Relaxed structures: Pm-3m MgPd(100) on Im-3m W(100)

1 cell of MgPd(100) on 1 of W(100), with [001] along [001]; the film is strained by +0.5% and +0.5% in the plane and −0.7% along its normal. The learned potential PET-MAD placed the film on the substrate, for up to three pairs of terminations. DFT then relaxed up to 6 Å on each side of the interface, with the rest of the substrate held and the rest of the film rigid, and the same atoms of each slab alone.

The interface (4 Mg, 4 Pd and 8 W atoms), relaxed in r2SCAN+rVV10:
16
Lattice="3.1589 0 0 0 3.1589 0 0 0 38.4" pbc="T T F"
W 1.586 1.579 7.574
W 0.002 0.001 8.969
W 1.58 1.579 10.619
W 0 0 12.163
W 1.579 1.58 13.754
W 3.158 0.001 15.312
W 1.578 1.58 16.908
W 3.157 0.001 18.384
Pd 1.577 1.581 20.049
Mg 3.155 0.002 21.652
Pd 1.575 1.581 23.232
Mg 3.154 0.002 24.798
Pd 1.574 1.582 26.393
Mg 3.155 0.003 27.938
Pd 1.575 1.583 29.54
Mg 3.151 0.005 30.992

The strained slab of Pm-3m MgPd(100) alone (4 Mg and 4 Pd atoms), relaxed in r2SCAN+rVV10:
8
Lattice="3.1589 0 0 0 3.1589 0 0 0 24" pbc="T T F"
Pd 1.57 1.58 6.528
Mg 3.15 0.001 7.915
Pd 1.57 1.581 9.541
Mg 3.15 0.002 11.107
Pd 1.57 1.581 12.718
Mg 3.151 0.003 14.263
Pd 1.571 1.582 15.865
Mg 3.147 0.004 17.317

The interface (4 Mg, 4 Pd and 8 W atoms), relaxed in r2SCAN+rVV10:
16
Lattice="3.1589 0 0 0 3.1589 0 0 0 38.4" pbc="T T F"
W 1.586 1.579 7.572
W 0.002 0.001 8.967
W 1.58 1.579 10.618
W 0 0 12.161
W 1.58 1.579 13.758
W 0.001 0 15.313
W 1.58 1.579 16.928
W 0.001 0 18.378
Mg 1.581 1.579 20.163
Pd 0.003 3.158 21.702
Mg 1.583 1.578 23.248
Pd 0.004 3.158 24.825
Mg 1.583 1.578 26.405
Pd 0.006 3.158 27.925
Mg 1.584 1.577 29.521
Pd 0.004 3.156 30.898

The strained slab of Pm-3m MgPd(100) alone (4 Mg and 4 Pd atoms), relaxed in r2SCAN+rVV10:
8
Lattice="3.1589 0 0 0 3.1589 0 0 0 24" pbc="T T F"
Mg 1.588 1.575 6.528
Pd 0.008 3.154 8.002
Mg 1.587 1.575 9.642
Pd 0.008 3.154 11.22
Mg 1.587 1.574 12.824
Pd 0.009 3.155 14.344
Mg 1.587 1.573 15.94
Pd 0.007 3.153 17.317
